Relaxed structures: P63/mmc Os(0001) on Pn-3m SiC2N4(111)

12 cells of Os(0001) on 1 of SiC2N4(111), with [01-10] along [10-1]; the film is strained by −0.7% and −0.7% in the plane and +0.4% along its normal. The learned potential PET-MAD placed the film on the substrate, for up to three pairs of terminations. DFT then relaxed up to 6 Å on each side of the interface, with the rest of the substrate held and the rest of the film rigid, and the same atoms of each slab alone.

The strained slab of P63/mmc Os(0001) alone (Os72), relaxed in r2SCAN+rVV10:
72
Lattice="9.3895 0 0 -4.6948 8.1316 0 0 0 24" pbc="T T F"
Os -0.527 1.152 6.639
Os 4.168 1.152 6.639
Os 1.821 2.507 6.639
Os 6.516 2.507 6.639
Os -0.527 3.862 6.639
Os 4.168 3.863 6.639
Os -2.874 5.218 6.639
Os 1.821 5.218 6.639
Os -0.527 6.573 6.639
Os 4.168 6.573 6.639
Os -2.874 7.928 6.639
Os 1.821 7.928 6.639
Os 2.603 1.153 8.72
Os 7.298 1.153 8.72
Os 0.256 2.508 8.72
Os 4.951 2.508 8.72
Os -2.091 3.863 8.72
Os 2.603 3.863 8.72
Os 0.256 5.218 8.72
Os 4.951 5.218 8.72
Os -2.091 6.574 8.72
Os 2.603 6.574 8.72
Os -4.439 7.929 8.72
Os 0.256 7.929 8.72
Os -0.527 1.151 10.878
Os 4.168 1.151 10.878
Os 1.82 2.507 10.878
Os 6.515 2.507 10.878
Os -0.527 3.862 10.878
Os 4.167 3.862 10.878
Os -2.875 5.217 10.878
Os 1.82 5.217 10.878
Os -0.527 6.572 10.878
Os 4.168 6.572 10.878
Os -2.875 7.928 10.878
Os 1.82 7.928 10.878
Os 2.603 1.152 13.081
Os 7.298 1.152 13.081
Os 0.255 2.507 13.081
Os 4.95 2.507 13.081
Os -2.092 3.862 13.081
Os 2.603 3.862 13.081
Os 0.255 5.217 13.081
Os 4.95 5.217 13.081
Os -2.092 6.573 13.081
Os 2.603 6.573 13.081
Os -4.439 7.928 13.081
Os 0.255 7.928 13.081
Os -0.526 1.152 15.268
Os 4.168 1.152 15.268
Os 1.821 2.507 15.268
Os 6.516 2.507 15.268
Os -0.527 3.863 15.268
Os 4.168 3.863 15.268
Os -2.874 5.218 15.268
Os 1.821 5.218 15.268
Os -0.526 6.573 15.268
Os 4.168 6.573 15.268
Os -2.874 7.928 15.268
Os 1.821 7.928 15.268
Os 2.605 1.153 17.363
Os 7.3 1.153 17.363
Os 0.257 2.509 17.363
Os 4.952 2.509 17.363
Os -2.09 3.864 17.363
Os 2.605 3.864 17.363
Os 0.257 5.219 17.363
Os 4.952 5.219 17.363
Os -2.09 6.574 17.363
Os 2.605 6.574 17.363
Os -4.437 7.93 17.363
Os 0.258 7.93 17.363
